Relaxed structures: I4/mmm MoSi2(101) on R-3m Bi2Se3(0001)

9 cells of MoSi2(101) on 8 of Bi2Se3(0001), with [10-1] along [1-210]; the film is strained by −0.2% and −1.8% in the plane and +0.4% along its normal. The learned potential PET-MAD placed the film on the substrate, for up to three pairs of terminations. DFT then relaxed up to 6 Å on each side of the interface, with the rest of the substrate held and the rest of the film rigid, and the same atoms of each slab alone.

The strained slab of I4/mmm MoSi2(101) alone (36 Mo and 72 Si atoms), relaxed in r2SCAN+rVV10:
108
Lattice="-8.2951 0 0 4.1476 -14.3676 0 0 0 24" pbc="T T F"
Si 1.838 -13.065 6.711
Si -2.31 -11.468 6.711
Si 1.838 -9.872 6.711
Si -2.31 -8.275 6.711
Si 1.838 -6.679 6.711
Si -2.31 -5.082 6.711
Si -6.458 -3.486 6.711
Si -2.31 -1.889 6.711
Si -6.457 -0.293 6.711
Mo -0.574 -13.064 7.608
Mo -4.721 -11.468 7.608
Mo -0.574 -9.871 7.607
Mo -4.721 -8.275 7.608
Mo -0.574 -6.678 7.608
Mo -4.721 -5.082 7.608
Mo -0.574 -3.486 7.608
Mo -4.721 -1.889 7.608
Mo -0.574 -0.293 7.607
Si -2.986 -13.064 8.518
Si 1.161 -11.467 8.517
Si -2.986 -9.871 8.517
Si 1.161 -8.274 8.517
Si -2.986 -6.678 8.517
Si 1.161 -5.082 8.517
Si -2.986 -3.485 8.517
Si -7.134 -1.889 8.517
Si -2.986 -0.292 8.517
Si 2.941 -13.063 9.495
Si -1.207 -11.467 9.495
Si -5.354 -9.87 9.495
Si -1.207 -8.274 9.495
Si -5.354 -6.678 9.495
Si -1.207 -5.081 9.495
Si -5.354 -3.485 9.495
Si -1.207 -1.888 9.495
Si -5.354 -0.292 9.495
Mo 0.571 -13.063 10.526
Mo -3.577 -11.467 10.526
Mo 0.571 -9.87 10.526
Mo -3.577 -8.274 10.526
Mo 0.571 -6.677 10.526
Mo -3.577 -5.081 10.526
Mo 0.571 -3.485 10.526
Mo -3.577 -1.888 10.526
Mo -7.725 -0.292 10.526
Si -1.806 -13.063 11.502
Si 2.342 -11.466 11.502
Si -1.806 -9.87 11.502
Si 2.342 -8.274 11.502
Si -1.806 -6.677 11.502
Si -5.953 -5.081 11.502
Si -1.806 -3.485 11.502
Si -5.953 -1.888 11.502
Si -1.806 -0.292 11.502
Si -4.171 -13.063 12.49
Si -0.024 -11.466 12.49
Si -4.171 -9.87 12.49
Si -0.023 -8.273 12.49
Si -4.171 -6.677 12.49
Si -0.024 -5.081 12.49
Si -4.171 -3.484 12.49
Si -0.023 -1.888 12.49
Si -4.171 -0.291 12.49
Mo 1.751 -13.063 13.462
Mo -2.397 -11.467 13.462
Mo 1.751 -9.87 13.462
Mo -2.397 -8.274 13.462
Mo 1.751 -6.678 13.462
Mo -2.397 -5.081 13.462
Mo -6.545 -3.485 13.462
Mo -2.397 -1.888 13.462
Mo -6.545 -0.292 13.462
Si -0.632 -13.061 14.487
Si -4.779 -11.464 14.487
Si -0.632 -9.868 14.487
Si -4.779 -8.272 14.487
Si -0.632 -6.675 14.487
Si -4.779 -5.079 14.487
Si -0.632 -3.482 14.487
Si -4.779 -1.886 14.487
Si -0.632 -0.29 14.487
Si -3.003 -13.063 15.467
Si 1.144 -11.467 15.467
Si -3.003 -9.871 15.467
Si 1.144 -8.274 15.467
Si -3.003 -6.678 15.467
Si 1.144 -5.082 15.467
Si -3.003 -3.485 15.467
Si -7.151 -1.889 15.467
Si -3.003 -0.292 15.467
Mo 2.885 -13.064 16.375
Mo -1.262 -11.467 16.375
Mo -5.41 -9.871 16.375
Mo -1.262 -8.275 16.375
Mo -5.41 -6.678 16.375
Mo -1.262 -5.082 16.375
Mo -5.41 -3.486 16.375
Mo -1.262 -1.889 16.375
Mo -5.41 -0.293 16.375
Si 0.498 -13.064 17.291
Si -3.65 -11.467 17.291
Si 0.498 -9.871 17.291
Si -3.65 -8.274 17.291
Si 0.498 -6.678 17.291
Si -3.65 -5.082 17.291
Si 0.498 -3.485 17.291
Si -3.65 -1.889 17.291
Si -7.798 -0.292 17.291
